Relaxed structures from a DFT study of ZrCp(NMe2)3 adsorbed on bare CoSi2(111), ending in a Si-Co-Si trilayer

They can include metastable forms and reference structures, such as a clean host or a free molecule. Learned potentials proposed many of the starting structures, and made any amorphous part.

A slab (C11Co27H23N3Si54Zr), relaxed in r2SCAN+rVV10 with the first 27 atoms held:
119
Lattice="11.2586 0 0 -5.6293 9.7502 0 0 0 32" pbc="T T F"
Si 0 0 5
Si 3.753 0 5
Si 7.506 0 5
Si -1.876 3.25 5
Si 1.876 3.25 5
Si 5.629 3.25 5
Si -3.753 6.5 5
Si 0 6.5 5
Si 3.753 6.5 5
Co 0 2.167 5.766
Co 3.753 2.167 5.766
Co 7.506 2.167 5.766
Co -1.876 5.417 5.766
Co 1.876 5.417 5.766
Co 5.629 5.417 5.766
Co -3.753 8.667 5.766
Co 0 8.667 5.766
Co 3.753 8.667 5.766
Si 1.876 1.083 6.532
Si 5.629 1.083 6.532
Si 9.382 1.083 6.532
Si 0 4.333 6.532
Si 3.753 4.333 6.532
Si 7.506 4.333 6.532
Si -1.876 7.583 6.532
Si 1.876 7.583 6.532
Si 5.629 7.583 6.532
Si 0.021 2.172 8.046
Si 3.756 2.174 8.041
Si 7.492 2.176 8.045
Si -1.873 5.426 8.046
Si 1.884 5.415 8.039
Si 5.626 5.415 8.037
Si 3.755 8.639 8.045
Si -3.744 8.657 8.048
Si -0.003 8.66 8.048
Co 1.893 1.077 8.845
Co 5.623 1.081 8.842
Co 9.387 1.075 8.805
Co 0.008 4.343 8.847
Co 3.756 4.336 8.835
Co 7.505 4.348 8.848
Co -1.872 7.579 8.846
Co 5.641 7.568 8.848
Co 1.871 7.57 8.85
Si -1.873 3.252 9.504
Si -5.616 9.739 9.538
Si 1.872 9.742 9.536
Si 1.886 3.251 9.61
Si 5.628 3.253 9.61
Si -0.002 6.502 9.645
Si 3.758 6.495 9.626
Si -1.869 9.74 9.627
Si -3.742 6.506 9.651
Si 1.923 1.06 11.148
Si 5.604 1.065 11.145
Si 9.389 1.068 11.075
Si 3.761 4.338 11.117
Si -1.868 7.58 11.13
Si 0.017 4.375 11.153
Si 7.504 4.388 11.154
Si 1.849 7.553 11.154
Si 5.665 7.559 11.151
Co -1.872 3.246 11.759
Co -5.621 9.747 11.809
Co 1.879 9.742 11.806
Co 1.882 3.25 11.896
Co 5.638 3.256 11.894
Co 3.759 6.5 11.919
Co -3.702 6.541 11.996
Co -0.046 6.522 11.987
Co -1.86 9.693 11.956
Si -0.006 2.16 12.392
Si 7.519 2.16 12.379
Si 3.754 8.675 12.427
Si 3.76 2.183 12.518
Si 1.893 5.415 12.554
Si 5.625 5.418 12.558
Si -1.881 5.377 12.663
Si -3.764 8.694 12.682
Si 0.031 8.668 12.694
H 1.594 1.203 14.29
H 5.091 1.034 14.526
H 8.007 3.547 14.5
H 0.17 4.725 14.453
N -1.896 5.17 14.52
N -3.843 8.843 14.546
N 0.133 8.772 14.566
H 6.832 0.829 14.71
H 5.923 7.348 14.697
H 2.219 8.447 14.691
H -0.88 3.34 14.775
H 7.259 5.119 14.783
Zr -1.894 7.537 14.752
H 5.327 9.01 14.792
H 1.242 6.996 14.933
C 5.858 0.428 15.007
C 1.991 0.487 15.014
C -0.724 4.402 14.987
C 8.133 4.509 15.008
C 1.296 8.065 15.14
C 6.139 8.342 15.095
H 3.048 0.709 15.157
H 1.466 0.644 15.957
H 5.772 0.517 16.088
H 8.178 4.324 16.078
H -0.551 4.525 16.055
H 1.338 8.236 16.217
H 6.174 8.304 16.184
H 7.167 6.599 17.072
C -3.083 6.981 17.093
C -2.689 8.338 17.149
H -1.877 5.137 17.236
C -1.915 6.207 17.169
H 0.226 6.742 17.247
C -0.802 7.057 17.178
C -1.289 8.387 17.191
H -3.343 9.187 17.205
H -0.699 9.279 17.3

A slab (C11Co27H23N3Si54Zr), relaxed in r2SCAN+rVV10 with the first 27 atoms held:
119
Lattice="11.2586 0 0 -5.6293 9.7502 0 0 0 32" pbc="T T F"
Si 0 0 5
Si 3.753 0 5
Si 7.506 0 5
Si -1.876 3.25 5
Si 1.876 3.25 5
Si 5.629 3.25 5
Si -3.753 6.5 5
Si 0 6.5 5
Si 3.753 6.5 5
Co 0 2.167 5.766
Co 3.753 2.167 5.766
Co 7.506 2.167 5.766
Co -1.876 5.417 5.766
Co 1.876 5.417 5.766
Co 5.629 5.417 5.766
Co -3.753 8.667 5.766
Co 0 8.667 5.766
Co 3.753 8.667 5.766
Si 1.876 1.083 6.532
Si 5.629 1.083 6.532
Si 9.382 1.083 6.532
Si 0 4.333 6.532
Si 3.753 4.333 6.532
Si 7.506 4.333 6.532
Si -1.876 7.583 6.532
Si 1.876 7.583 6.532
Si 5.629 7.583 6.532
Si 0 2.166 8.04
Si 3.764 2.163 8.049
Si -1.884 5.409 8.041
Si 1.892 5.412 8.039
Si 5.626 5.412 8.049
Si -3.747 8.663 8.04
Si 0.011 8.68 8.039
Si 3.746 8.663 8.038
Si 7.506 2.164 8.052
Co 1.882 1.074 8.841
Co 9.387 1.082 8.838
Co 0 4.336 8.819
Co -1.862 7.583 8.819
Co 1.88 7.576 8.824
Co 5.624 7.583 8.838
Co 5.637 1.1 8.865
Co 3.775 4.319 8.869
Co 7.49 4.322 8.873
Si 1.878 3.246 9.519
Si -3.749 6.506 9.516
Si 3.764 0.001 9.588
Si 9.382 3.244 9.587
Si 0.008 6.498 9.6
Si 3.758 6.492 9.605
Si 1.881 9.745 9.571
Si 5.63 9.746 9.616
Si 5.632 3.24 9.72
Si 1.889 1.065 11.141
Si 9.39 1.068 11.133
Si -0.008 4.323 11.089
Si -1.857 7.59 11.094
Si 1.895 7.573 11.098
Si 5.618 7.578 11.137
Si 5.648 1.114 11.183
Si 3.802 4.3 11.191
Si 7.459 4.291 11.203
Co 1.879 3.246 11.774
Co 7.508 6.487 11.768
Co 1.885 9.744 11.841
Co 3.771 0.011 11.875
Co 9.353 3.23 11.877
Co 0.006 6.494 11.902
Co 3.777 6.47 11.9
Co -5.624 9.739 11.914
Co 5.634 3.234 12.136
Si -1.849 5.401 12.413
Si 1.877 5.434 12.443
Si 0.001 2.169 12.454
Si -3.74 8.645 12.457
Si 0 8.65 12.477
Si 3.746 8.65 12.511
Si 7.504 2.124 12.718
Si 3.731 2.169 12.665
Si 5.645 5.421 12.687
H 1.665 3.243 14.423
H -3.542 6.534 14.412
N 7.511 1.982 14.646
N 3.547 2.27 14.574
H 7.895 4.802 14.601
N 5.882 5.485 14.594
H 2.021 9.613 14.614
H 2.09 0.748 14.725
H 9.561 1.49 14.741
H 3.008 4.325 14.725
H 3.751 0.178 14.804
H 5.415 7.535 14.803
H 6.03 0.464 14.89
H 9.227 3.21 14.905
C 7.309 5.664 14.936
Zr 5.602 3.239 14.956
C 2.603 3.336 14.977
H 4.047 6.445 15.028
C 7.086 0.649 15.123
C 3.085 0.978 15.122
C 8.87 2.219 15.177
C 5.111 6.571 15.228
H 2.397 3.298 16.044
H 7.446 5.799 16.005
H 7.243 0.578 16.2
H 3.033 1.003 16.21
H 8.884 2.097 16.262
H 5.295 6.588 16.304
C 4.68 4.169 17.322
H 3.973 4.985 17.304
C 5.554 2.06 17.392
H 3.374 2.387 17.41
C 4.364 2.801 17.361
C 6.628 2.982 17.423
C 6.085 4.277 17.398
H 5.617 0.986 17.453
H 7.673 2.744 17.531
H 6.639 5.191 17.504

The free adsorbate (C11H23N3Zr), relaxed in r2SCAN+rVV10:
38
C11H23N3Zr
Zr -0.01 -0.004 0.226
C -1.178 -0.612 2.463
C -0.953 0.784 2.502
C 0.441 1.001 2.564
C 1.079 -0.263 2.56
C 0.078 -1.259 2.499
H -2.144 -1.093 2.417
H -1.716 1.547 2.486
H 0.938 1.959 2.6
H 2.144 -0.433 2.605
H 0.244 -2.325 2.475
C -2.519 0.632 -1.577
N -1.489 1.107 -0.678
C -1.71 2.487 -0.308
H -3.52 0.698 -1.123
H -2.546 1.226 -2.503
H -2.334 -0.408 -1.849
H -2.674 2.633 0.204
H -1.709 3.142 -1.192
H -0.921 2.847 0.359
C 0.753 -2.353 -1.685
N -0.166 -1.85 -0.683
C -1.122 -2.87 -0.31
H 1.308 -3.233 -1.323
H 0.217 -2.665 -2.594
H 1.473 -1.585 -1.967
H -1.71 -3.2 -1.18
H -0.631 -3.765 0.104
H -1.827 -2.498 0.436
C 1.827 2.004 -1.381
N 1.702 0.796 -0.595
C 2.999 0.255 -0.253
H 2.378 1.815 -2.314
H 2.374 2.792 -0.84
H 0.843 2.39 -1.646
H 2.901 -0.689 0.291
H 3.591 0.044 -1.157
H 3.591 0.944 0.37

A slab (C11Co27H23N3Si54Zr), relaxed in rev-vdW-DF2 with the first 27 atoms held:
119
Lattice="11.3464 0 0 -5.6732 9.8263 0 0 0 32.2496" pbc="T T F"
Si 0 0 5.039
Si 3.782 0 5.039
Si 7.564 0 5.039
Si -1.891 3.275 5.039
Si 1.891 3.275 5.039
Si 5.673 3.275 5.039
Si -3.782 6.551 5.039
Si 0 6.551 5.039
Si 3.782 6.551 5.039
Co 0 2.184 5.811
Co 3.782 2.184 5.811
Co 7.565 2.184 5.811
Co -1.891 5.459 5.811
Co 1.891 5.459 5.811
Co 5.673 5.459 5.811
Co -3.782 8.735 5.811
Co 0 8.735 5.811
Co 3.782 8.735 5.811
Si 1.891 1.091 6.583
Si 5.673 1.091 6.583
Si 9.455 1.091 6.583
Si 0 4.367 6.583
Si 3.782 4.367 6.583
Si 7.564 4.367 6.583
Si -1.891 7.642 6.583
Si 1.891 7.642 6.583
Si 5.673 7.642 6.583
Si 0.022 2.19 8.11
Si 3.789 2.188 8.099
Si 7.543 2.195 8.107
Si 5.672 5.449 8.099
Si -1.89 5.463 8.112
Si 1.902 5.452 8.103
Si -3.768 8.725 8.111
Si -0.004 8.732 8.112
Si 3.783 8.71 8.109
Co 1.916 1.083 8.921
Co 5.662 1.09 8.919
Co 9.452 1.091 8.871
Co 0.01 4.373 8.914
Co 3.79 4.362 8.906
Co 7.561 4.379 8.92
Co -1.886 7.639 8.915
Co 1.887 7.63 8.917
Co 5.689 7.625 8.918
Si -1.889 3.281 9.617
Si -5.666 9.82 9.579
Si 1.884 9.82 9.627
Si 1.904 3.273 9.695
Si 5.676 3.274 9.711
Si -3.769 6.549 9.734
Si 0.001 6.547 9.71
Si 3.788 6.539 9.694
Si -1.879 9.814 9.737
Si 1.958 1.066 11.249
Si 5.646 1.073 11.241
Si 9.45 1.09 11.163
Si 0.017 4.397 11.236
Si 3.799 4.356 11.208
Si 7.564 4.404 11.243
Si -1.882 7.635 11.215
Si 1.864 7.608 11.239
Si 5.72 7.6 11.245
Co -5.663 9.82 11.847
Co -1.887 3.277 11.902
Co 1.889 9.816 11.915
Co 1.907 3.264 11.996
Co 5.682 3.27 12.018
Co 3.795 6.543 11.995
Co -3.717 6.578 12.098
Co -0.051 6.567 12.061
Co -1.869 9.751 12.104
Si -0.005 2.172 12.51
Si 3.788 8.745 12.524
Si 7.582 2.173 12.565
Si 3.798 2.184 12.692
Si 1.913 5.445 12.652
Si 5.676 5.445 12.689
Si -1.891 5.426 12.816
Si 0.035 8.726 12.813
Si -3.806 8.753 12.782
H 2.186 7.968 14.459
H 0.826 0.985 14.683
H 0.264 4.939 14.66
N -1.84 5.274 14.699
H 6.021 7.219 14.662
N 0.195 8.716 14.693
N -3.99 8.871 14.651
H 2.604 0.958 14.775
H -0.731 3.474 14.792
H 8.27 3.553 14.839
H 5.242 8.815 14.796
H 7.018 0.659 14.906
H 5.256 0.921 14.865
Zr -1.927 7.666 14.885
H 7.401 5.099 14.996
C 1.69 0.451 15.115
C -0.639 4.522 15.126
C 6.113 8.216 15.115
C 6.047 0.255 15.239
H 1.052 6.813 15.196
C 1.331 7.873 15.15
C 8.328 4.573 15.261
H 1.674 8.198 16.143
H 1.625 0.527 16.207
H -0.52 4.52 16.217
H 6.079 8.114 16.207
H 6.033 0.241 16.338
H 8.416 4.492 16.354
H 4.095 0.18 17.242
C -1.792 8.941 17.239
H 7.577 6.252 17.315
C -1.559 6.665 17.31
C -2.949 6.962 17.275
C -0.85 7.878 17.291
C -3.074 8.362 17.288
H -1.12 5.681 17.415
H 0.225 7.977 17.368
H -4.006 8.905 17.356

A slab (C11Co27H23N3Si54Zr), relaxed in vdW-DF2 with the first 27 atoms held:
119
Lattice="11.6053 0 0 -5.8027 10.0505 0 0 0 32.9856" pbc="T T F"
Si 0 0 5.154
Si 3.869 0 5.154
Si 7.737 0 5.154
Si -1.934 3.35 5.154
Si 1.934 3.35 5.154
Si 5.802 3.35 5.154
Si -3.869 6.7 5.154
Si 0 6.7 5.154
Si 3.869 6.7 5.154
Co 0 2.234 5.944
Co 3.869 2.234 5.944
Co 7.737 2.234 5.944
Co -1.934 5.584 5.944
Co 1.934 5.584 5.944
Co 5.802 5.584 5.944
Co -3.869 8.934 5.944
Co 0 8.934 5.944
Co 3.869 8.934 5.944
Si 1.934 1.116 6.733
Si 5.802 1.116 6.733
Si 9.671 1.116 6.733
Si 0 4.466 6.733
Si 3.869 4.466 6.733
Si 7.737 4.466 6.733
Si -1.934 7.817 6.733
Si 1.934 7.817 6.733
Si 5.802 7.817 6.733
Si 0.029 2.243 8.298
Si 3.875 2.24 8.28
Si 7.726 2.24 8.298
Si -1.927 5.593 8.29
Si 1.948 5.581 8.277
Si 5.801 5.582 8.278
Si -3.855 8.928 8.289
Si 0.004 8.927 8.288
Si 3.875 8.901 8.294
Co 1.962 1.107 9.129
Co 5.793 1.107 9.128
Co 9.683 1.103 9.086
Co 0.012 4.49 9.136
Co 3.875 4.468 9.105
Co 7.741 4.488 9.132
Co -1.923 7.815 9.099
Co 1.927 7.799 9.128
Co 5.827 7.8 9.126
Si -1.927 3.349 9.814
Si 1.95 3.352 9.914
Si 5.802 3.352 9.908
Si 3.878 6.694 9.925
Si -5.783 10.039 9.876
Si 1.934 10.04 9.863
Si -3.852 6.708 9.988
Si 0.004 6.708 9.996
Si -1.925 10.041 9.985
Si 9.695 1.099 11.449
Si -1.919 7.817 11.415
Si 2 1.102 11.518
Si 5.77 1.097 11.519
Si 0.035 4.537 11.533
Si 3.885 4.47 11.466
Si 7.739 4.533 11.529
Si 1.921 7.78 11.514
Si 5.846 7.782 11.511
Co -1.916 3.364 12.141
Co 5.815 3.358 12.248
Co -5.762 10.032 12.225
Co 1.936 10.036 12.206
Co 1.951 3.362 12.257
Co 3.88 6.693 12.271
Co -3.774 6.769 12.414
Co -0.068 6.772 12.429
Co -1.922 9.946 12.408
Si 0 2.221 12.849
Si 7.764 2.225 12.838
Si 3.885 8.95 12.896
Si 3.878 2.241 12.971
Si 1.943 5.598 13.006
Si 5.811 5.596 12.995
Si -1.924 5.557 13.148
Si -3.876 8.954 13.23
Si 0.039 8.963 13.213
N -1.93 5.352 15.053
N -3.973 9.072 15.147
N 0.162 9.106 15.125
H 1.016 0.998 15.186
H 6.749 1.044 15.16
H -0.752 3.575 15.185
H 8.426 3.622 15.17
H 0.186 5.076 15.19
H 7.55 5.158 15.189
H 2.774 0.936 15.347
H 4.989 0.956 15.286
Zr -1.894 7.794 15.32
H 2.286 9.026 15.34
H 1.491 7.445 15.363
H 6.349 7.376 15.417
H 5.509 8.932 15.351
C 8.442 4.648 15.548
C 1.847 0.444 15.633
C 5.917 0.482 15.597
C -0.725 4.604 15.555
C 6.404 8.421 15.72
C 1.405 8.48 15.691
H -0.697 4.576 16.642
H 8.414 4.611 16.635
H 1.734 0.484 16.715
H 6.005 0.541 16.68
H 1.39 8.515 16.781
H 6.416 8.487 16.808
H 0.282 6.765 17.82
C -0.72 7.164 17.808
C -1.086 8.54 17.845
H -1.976 5.343 17.949
C -1.915 6.412 17.874
H 7.553 7.008 17.917
C -3.015 7.295 17.856
C -2.494 8.625 17.863
H -0.411 9.37 17.929
H -3.058 9.534 17.967
